Relaxed structures: R-3m Y2C(0001) on Fm-3m TiC(100)

7 cells of Y2C(0001) on 8 of TiC(100), with [10-10] along [011]; the film is strained by −2.2% and −3.2% in the plane and +1.6% along its normal. The learned potential PET-MAD placed the film on the substrate, for up to three pairs of terminations. DFT then relaxed up to 6 Å on each side of the interface, with the rest of the substrate held and the rest of the film rigid, and the same atoms of each slab alone.

The interface (62 C, 48 Ti and 28 Y atoms), relaxed in r2SCAN+rVV10:
138
Lattice="-6.1178 0 0 -3.0589 -12.2356 0 0 0 35.84" pbc="T T F"
C -6.119 -9.177 6.766
C -3.06 -9.177 6.766
C -6.119 -6.118 6.766
C -3.06 -6.118 6.766
C -6.119 -3.059 6.766
C -3.06 -3.059 6.766
C -3.06 0 6.766
C -0.001 0 6.766
Ti -7.649 -10.706 6.867
Ti -4.59 -10.706 6.867
Ti -7.649 -7.647 6.867
Ti -4.59 -7.647 6.867
Ti -4.59 -4.588 6.867
Ti -1.531 -4.588 6.867
Ti -4.59 -1.529 6.867
Ti -1.531 -1.529 6.867
C -7.649 -10.707 8.94
C -4.59 -10.707 8.94
C -7.649 -7.648 8.94
C -4.59 -7.648 8.94
C -4.59 -4.589 8.94
C -1.531 -4.589 8.94
C -4.59 -1.53 8.94
C -1.531 -1.53 8.94
Ti -6.119 -12.234 8.956
Ti -3.06 -12.234 8.956
Ti -6.119 -9.175 8.956
Ti -3.06 -9.175 8.956
Ti -6.119 -6.116 8.956
Ti -3.06 -6.116 8.956
Ti -6.119 -3.057 8.956
Ti -3.06 -3.057 8.956
Ti -7.648 -10.704 11.101
Ti -4.589 -10.704 11.101
C -6.118 -9.178 11.093
C -3.059 -9.178 11.093
Ti -7.648 -7.645 11.101
Ti -4.589 -7.645 11.101
C -6.118 -6.119 11.093
C -3.059 -6.119 11.093
Ti -4.589 -4.586 11.101
Ti -1.531 -4.586 11.101
C -6.118 -3.06 11.093
C -3.059 -3.06 11.093
Ti -4.589 -1.527 11.101
Ti -1.531 -1.527 11.101
C -3.059 -0.001 11.093
C 0 -0.001 11.093
Ti -9.17 -12.234 13.242
Ti -6.12 -9.176 13.242
Ti -3.056 -9.174 13.244
Ti -6.115 -6.119 13.243
Ti -3.061 -6.117 13.242
Ti -6.111 -3.059 13.242
Ti -3.065 -3.058 13.24
Ti -3.065 0.001 13.24
C -7.646 -10.708 13.268
C -4.588 -10.702 13.275
C -7.646 -7.651 13.272
C -4.588 -7.642 13.272
C -4.588 -4.584 13.267
C -1.529 -4.591 13.275
C -4.587 -1.528 13.264
C -1.529 -1.528 13.276
Ti -7.647 -10.701 15.379
Ti -4.584 -10.71 15.362
C -6.112 -9.176 15.442
C -3.063 -9.177 15.443
Ti -4.586 -7.652 15.374
Ti -7.645 -7.641 15.374
C -6.122 -6.117 15.443
C -3.053 -6.117 15.441
Ti -4.589 -4.592 15.38
Ti -1.526 -4.583 15.362
C -6.129 -3.058 15.445
C -3.046 -3.058 15.443
Ti -4.589 -1.529 15.381
Ti -1.525 -1.529 15.353
C -3.046 0.001 15.443
C -0.011 0 15.445
Ti -6.124 -9.183 17.462
Ti -3.049 -9.172 17.47
Ti -6.107 -6.12 17.471
Ti -3.066 -6.11 17.461
Ti -6.095 -3.059 17.476
Ti -3.08 -3.055 17.46
Ti -6.095 0.001 17.476
Ti -3.079 -0.003 17.46
C -7.642 -10.724 17.638
C -4.583 -4.571 17.635
C -4.585 -1.529 17.605
C -7.642 -7.676 17.72
C -4.582 -7.618 17.717
C -4.583 -10.681 17.824
C -1.524 -4.613 17.828
C -1.525 -1.529 17.892
Y -7.719 -10.271 20.146
Y -4.669 -8.475 20.149
Y -7.728 -6.788 20.148
Y -4.66 -4.994 20.146
Y -4.653 -1.515 20.144
Y -4.67 -11.983 20.151
Y -1.612 -3.278 20.151
C -8.774 -12.005 21.463
C -5.718 -10.244 21.524
C -2.661 -8.514 21.496
C -5.721 -6.747 21.495
C -2.659 -5.016 21.525
C -5.715 -3.257 21.462
C -2.654 -1.512 21.535
Y -6.712 -12.002 22.864
Y -3.659 -10.256 22.863
Y -6.718 -8.504 22.866
Y -3.659 -6.762 22.865
Y -6.718 -5.011 22.863
Y -3.653 -3.264 22.864
Y -0.6 -1.515 22.86
Y -8.762 -12.041 26.318
Y -5.703 -10.293 26.318
Y -2.644 -8.545 26.318
Y -5.703 -6.797 26.318
Y -2.644 -5.049 26.318
Y -5.703 -3.301 26.318
Y -2.644 -1.553 26.318
C -6.728 -12.04 27.713
C -3.669 -10.292 27.713
C -6.728 -8.544 27.713
C -3.669 -6.796 27.713
C -6.728 -5.048 27.713
C -3.669 -3.3 27.713
C -0.61 -1.552 27.713
Y -4.688 -12.04 29.05
Y -7.747 -10.293 29.05
Y -4.688 -8.545 29.05
Y -7.747 -6.797 29.05
Y -4.688 -5.049 29.05
Y -1.629 -3.301 29.05
Y -4.688 -1.553 29.05

The strained slab of R-3m Y2C(0001) alone (14 C and 28 Y atoms), relaxed in r2SCAN+rVV10:
42
Lattice="-6.1178 0 0 -3.0589 -12.2356 0 0 0 22.4" pbc="T T F"
Y -4.666 -12.008 6.863
Y -7.725 -10.259 6.863
Y -4.666 -8.511 6.863
Y -7.725 -6.763 6.863
Y -4.666 -5.016 6.863
Y -1.607 -3.268 6.863
Y -4.666 -1.52 6.863
C -8.745 -12.006 8.14
C -5.686 -10.258 8.14
C -2.627 -8.51 8.14
C -5.686 -6.762 8.14
C -2.627 -5.014 8.14
C -5.686 -3.266 8.14
C -2.627 -1.518 8.14
Y -6.708 -12.008 9.577
Y -3.649 -10.26 9.577
Y -6.708 -8.512 9.577
Y -3.649 -6.764 9.577
Y -6.708 -5.016 9.578
Y -3.649 -3.268 9.578
Y -0.59 -1.52 9.578
Y -8.736 -12.056 12.949
Y -5.677 -10.308 12.949
Y -2.618 -8.56 12.949
Y -5.677 -6.812 12.949
Y -2.618 -5.064 12.949
Y -5.677 -3.316 12.949
Y -2.618 -1.568 12.949
C -6.701 -12.055 14.343
C -3.642 -10.307 14.343
C -6.701 -8.559 14.343
C -3.642 -6.812 14.343
C -6.701 -5.064 14.343
C -3.642 -3.316 14.343
C -0.583 -1.568 14.343
Y -4.661 -12.056 15.681
Y -7.72 -10.308 15.681
Y -4.661 -8.56 15.681
Y -7.72 -6.812 15.681
Y -4.661 -5.064 15.681
Y -1.602 -3.316 15.681
Y -4.661 -1.568 15.681
